Relaxed point defects in AlFe3Ni4Cu8S16 (I-42m)

Each is one defect in a periodic cell, named by the atoms that it adds and removes. Nearby atoms may have rearranged, and its site needn't be the most stable one. Unless it was free, the lattice is the bulk crystal's, which may come from another functional.

One Cu vacancy (Al2Cu15Fe6Ni8S32), relaxed in r2SCAN:
63
Lattice="0 0 10.2959 0 -10.4348 0 10.4348 0 0" pbc="T T T"
Al 0.033 -10.409 0.029
Ni 2.57 -7.874 -0.001
Ni 7.84 -7.844 0.04
Fe 0.004 -5.213 0.005
Fe 5.217 -5.22 0.004
Ni 2.624 -2.573 0.038
Fe 5.19 -0.014 0.013
S 3.879 -6.557 1.234
S 6.544 -3.877 1.244
S 3.898 -1.301 1.247
S 1.367 -9.161 1.322
S 6.52 -9.116 1.264
S 9.127 -6.538 1.27
S 1.326 -3.889 1.261
S 9.12 -1.32 1.283
Cu 5.215 -2.57 2.542
Cu 7.829 -10.406 2.579
Cu 0.009 -7.872 2.561
Cu 5.155 -7.857 2.583
Cu 2.603 -5.246 2.561
Cu 7.833 -5.188 2.561
Cu 0.063 -2.567 2.607
S 3.895 -9.141 3.903
S 9.104 -9.101 3.909
S 1.309 -6.545 3.886
S 6.535 -6.544 3.853
S 3.894 -3.889 3.857
S 9.132 -3.886 3.878
S 1.339 -1.3 3.922
S 6.538 -1.308 3.883
Fe 5.194 -10.424 5.133
Ni 2.641 -7.838 5.099
Fe 0.002 -5.216 5.149
Al 5.212 -5.218 5.139
Ni 7.816 -2.617 5.115
Fe 0.021 -0.008 5.133
Ni 7.816 -7.815 5.175
Ni 2.591 -2.592 5.15
S 1.333 -9.095 6.39
S 6.543 -9.128 6.405
S 3.89 -6.539 6.43
S 9.128 -6.544 6.41
S 1.317 -3.888 6.409
S 6.536 -3.899 6.427
S 3.887 -1.315 6.413
S 9.101 -1.327 6.38
Cu 2.604 -10.405 7.717
Cu 0.031 -7.822 7.726
Cu 5.255 -7.819 7.725
Cu 7.823 -5.251 7.729
Cu 2.608 -5.188 7.732
Cu 5.189 -2.612 7.731
Cu 10.397 -2.61 7.71
Cu 7.826 -0.029 7.715
S 3.906 -9.102 9.028
S 9.115 -9.119 9.017
S 1.334 -6.53 9.047
S 9.108 -3.908 9.036
S 1.315 -1.324 9.011
S 6.527 -1.32 9.035
S 6.554 -6.555 9.068
S 3.882 -3.886 9.061
Ni 7.836 -2.594 10.267
